Relaxed surfaces of V9Nb16Si6Cr12Bi2Cs (P-6m2)

Miller indices refer to the conventional cell with roughly a = 4.9 Å, c = 36.3 Å. A slab's termination, or an adsorbate's site, needn't be the most stable one. Unless it was free, the lattice is the bulk crystal's, which may come from another functional.

A (0001) slab (4 Bi, 24 Cr, 2 Cs, 32 Nb, 12 Si and 18 V atoms), relaxed in r2SCAN:
92
Lattice="4.887 0 0 0 8.4645 0 0 0 52.5546" pbc="T T F"
Cs 2.443 7.1 8.469
Bi 2.443 1.419 11.239
Bi 0 5.636 11.236
Nb 0 0.002 11.657
Nb 2.443 4.229 11.66
Nb 0 2.823 12.46
Nb 2.443 7.052 12.468
V 1.225 0.706 13.986
V 3.662 0.706 13.986
V 2.443 2.82 13.986
V 1.218 4.94 13.99
V 3.669 4.94 13.99
V 0 7.045 13.99
Nb 0 2.82 15.597
Nb 2.443 7.053 15.6
Si 0 -0.001 16.098
Si 2.443 4.231 16.098
Nb 2.443 1.41 16.593
Nb 0 5.642 16.592
Cr 0 1.457 18.114
Cr 1.181 3.502 18.114
Cr 3.706 3.502 18.114
Cr 2.443 5.689 18.115
Cr 1.263 7.734 18.114
Cr 3.624 7.734 18.114
Nb 2.443 1.41 19.603
Nb 0 5.641 19.602
Si 2.443 4.231 20.13
Si 0 8.463 20.13
Nb 0 2.82 20.648
Nb 2.443 7.052 20.648
Cr 1.263 0.728 22.145
Cr 3.624 0.728 22.145
Cr 2.443 2.773 22.145
Cr 1.181 4.96 22.145
Cr 3.706 4.96 22.145
Cr 0 7.005 22.145
Nb 0 2.82 23.643
Nb 2.443 7.052 23.643
Si 2.443 4.231 24.165
Si 0 8.463 24.165
Nb 2.443 1.409 24.674
Nb 0 5.641 24.674
V 0 1.439 26.277
V 1.196 3.51 26.277
V 3.691 3.51 26.277
V 2.443 5.671 26.277
V 1.247 7.743 26.277
V 3.639 7.743 26.277
Nb 2.443 1.409 27.881
Nb 0 5.641 27.881
Si 2.443 4.231 28.39
Si 0 8.463 28.389
Nb 0 2.82 28.912
Nb 2.443 7.052 28.912
Cr 1.263 0.728 30.41
Cr 3.624 0.728 30.41
Cr 2.443 2.773 30.41
Cr 1.181 4.96 30.41
Cr 3.706 4.96 30.41
Cr 0 7.005 30.41
Nb 0 2.82 31.907
Nb 2.443 7.053 31.907
Si 2.443 4.231 32.425
Si 0 8.463 32.424
Nb 2.443 1.409 32.953
Nb 0 5.642 32.952
Cr 0 1.457 34.44
Cr 1.18 3.502 34.44
Cr 3.707 3.502 34.44
Cr 2.443 5.689 34.441
Cr 1.263 7.734 34.441
Cr 3.624 7.734 34.441
Nb 2.443 1.41 35.962
Nb 0 5.642 35.962
Si 2.443 4.232 36.457
Si 0 8.463 36.457
Nb 0 2.821 36.955
Nb 2.443 7.052 36.958
V 1.226 0.708 38.564
V 3.661 0.708 38.564
V 2.443 2.812 38.565
V 1.218 4.938 38.569
V 3.669 4.938 38.569
V 0 7.052 38.569
Nb 0 2.819 40.086
Nb 2.443 7.056 40.095
Nb 2.443 4.234 40.898
Nb 0 8.461 40.895
Bi 2.443 1.404 41.319
Bi 0 5.651 41.316
Cs 0 2.868 44.086

A (0001) slab with Bi2Cr12CsNb14Si6V9 beyond the crystal's formula (8 Bi, 48 Cr, 4 Cs, 62 Nb, 24 Si and 36 V atoms), relaxed in r2SCAN:
182
Lattice="4.887 0 0 0 8.4645 0 0 0 88.7293" pbc="T T F"
Cs 2.443 6.893 8.622
Bi 2.443 1.561 11.307
Bi 0 5.54 11.353
Nb 0 8.448 11.64
Nb 0 2.804 12.51
Nb 2.443 7.106 12.505
V 2.443 2.831 13.948
V 1.224 0.721 13.985
V 3.663 0.721 13.985
V 1.204 4.925 13.961
V 3.683 4.925 13.961
V 0 7.031 13.981
Nb 0 2.837 15.581
Nb 2.443 7.043 15.589
Si 2.443 4.232 16.078
Si 0 8.463 16.096
Nb 2.443 1.409 16.599
Nb 0 5.648 16.608
Cr 0 1.461 18.11
Cr 1.179 3.504 18.106
Cr 3.708 3.504 18.106
Cr 2.443 5.691 18.106
Cr 1.264 7.737 18.111
Cr 3.623 7.737 18.111
Nb 2.443 1.415 19.598
Nb 0 5.642 19.603
Si 0 0.001 20.127
Si 2.443 4.235 20.125
Nb 0 2.822 20.646
Nb 2.443 7.058 20.646
Cr 1.262 0.731 22.141
Cr 3.625 0.731 22.141
Cr 2.443 2.776 22.141
Cr 1.181 4.963 22.141
Cr 3.706 4.963 22.141
Cr 0 7.008 22.142
Nb 0 2.823 23.64
Nb 2.443 7.056 23.639
Si 0 0.002 24.162
Si 2.443 4.234 24.161
Nb 2.443 1.412 24.671
Nb 0 5.645 24.67
V 0 1.442 26.274
V 1.196 3.514 26.273
V 3.691 3.514 26.273
V 2.443 5.674 26.273
V 1.248 7.746 26.274
V 3.639 7.746 26.274
Nb 2.443 1.413 27.877
Nb 0 5.645 27.877
Si 0 0.002 28.386
Si 2.443 4.234 28.386
Nb 0 2.824 28.908
Nb 2.443 7.056 28.908
Cr 1.263 0.731 30.406
Cr 3.624 0.731 30.406
Cr 2.443 2.776 30.406
Cr 1.181 4.963 30.406
Cr 3.706 4.963 30.406
Cr 0 7.009 30.406
Nb 0 2.824 31.903
Nb 2.443 7.056 31.903
Si 0 0.002 32.42
Si 2.443 4.234 32.42
Nb 2.443 1.413 32.949
Nb 0 5.645 32.949
Cr 0 1.46 34.436
Cr 1.181 3.505 34.436
Cr 3.706 3.505 34.436
Cr 2.443 5.693 34.436
Cr 1.263 7.738 34.436
Cr 3.624 7.738 34.436
Nb 2.443 1.413 35.959
Nb 0 5.645 35.959
Si 0 0.003 36.453
Si 2.443 4.235 36.453
Nb 0 2.824 36.951
Nb 2.443 7.056 36.951
V 1.226 0.71 38.562
V 3.661 0.71 38.562
V 2.443 2.819 38.562
V 1.218 4.943 38.562
V 3.669 4.943 38.562
V 0 7.051 38.562
Nb 0 2.824 40.083
Nb 2.443 7.056 40.083
Nb 0 0.002 40.883
Nb 2.443 4.235 40.883
Bi 2.443 1.413 41.323
Bi 0 5.645 41.323
Cs 0 2.824 44.365
Cs 2.443 7.056 44.365
Bi 2.443 1.413 47.406
Bi 0 5.645 47.406
Nb 0 0.002 47.846
Nb 2.443 4.235 47.846
Nb 0 2.824 48.646
Nb 2.443 7.056 48.646
V 1.226 0.71 50.167
V 3.661 0.71 50.167
V 2.443 2.819 50.167
V 1.218 4.943 50.167
V 3.669 4.943 50.167
V 0 7.051 50.167
Nb 0 2.824 51.778
Nb 2.443 7.056 51.778
Si 0 0.003 52.276
Si 2.443 4.235 52.276
Nb 2.443 1.413 52.77
Nb 0 5.645 52.77
Cr 0 1.46 54.293
Cr 1.181 3.505 54.293
Cr 3.706 3.505 54.293
Cr 2.443 5.693 54.293
Cr 1.263 7.738 54.293
Cr 3.624 7.738 54.293
Nb 2.443 1.413 55.781
Nb 0 5.645 55.781
Si 0 0.002 56.309
Si 2.443 4.234 56.309
Nb 0 2.824 56.826
Nb 2.443 7.056 56.826
Cr 1.263 0.731 58.323
Cr 3.624 0.731 58.323
Cr 2.443 2.776 58.323
Cr 1.181 4.963 58.323
Cr 3.706 4.963 58.323
Cr 0 7.009 58.323
Nb 0 2.824 59.822
Nb 2.443 7.056 59.821
Si 0 0.002 60.343
Si 2.443 4.234 60.344
Nb 2.443 1.413 60.852
Nb 0 5.645 60.853
V 0 1.442 62.456
V 1.196 3.514 62.456
V 3.691 3.514 62.456
V 2.443 5.674 62.456
V 1.248 7.746 62.456
V 3.639 7.746 62.456
Nb 2.443 1.412 64.058
Nb 0 5.645 64.059
Si 0 0.002 64.568
Si 2.443 4.234 64.568
Nb 0 2.823 65.09
Nb 2.443 7.056 65.09
Cr 1.262 0.731 66.588
Cr 3.625 0.731 66.588
Cr 2.443 2.776 66.589
Cr 1.181 4.963 66.588
Cr 3.706 4.963 66.588
Cr 0 7.008 66.587
Nb 0 2.822 68.083
Nb 2.443 7.058 68.083
Si 0 0.001 68.603
Si 2.443 4.235 68.604
Nb 2.443 1.415 69.131
Nb 0 5.642 69.126
Cr 0 1.461 70.62
Cr 1.179 3.504 70.623
Cr 3.708 3.504 70.623
Cr 2.443 5.691 70.623
Cr 1.264 7.737 70.618
Cr 3.623 7.737 70.618
Nb 2.443 1.409 72.131
Nb 0 5.648 72.121
Si 0 8.463 72.634
Si 2.443 4.232 72.652
Nb 0 2.837 73.149
Nb 2.443 7.043 73.14
V 1.224 0.721 74.744
V 3.663 0.721 74.744
V 0 7.031 74.748
V 2.443 2.831 74.782
V 1.204 4.925 74.769
V 3.683 4.925 74.769
Nb 0 2.804 76.219
Nb 2.443 7.106 76.224
Nb 0 8.448 77.09
Bi 2.443 1.561 77.422
Bi 0 5.54 77.377
Cs 2.443 6.893 80.108
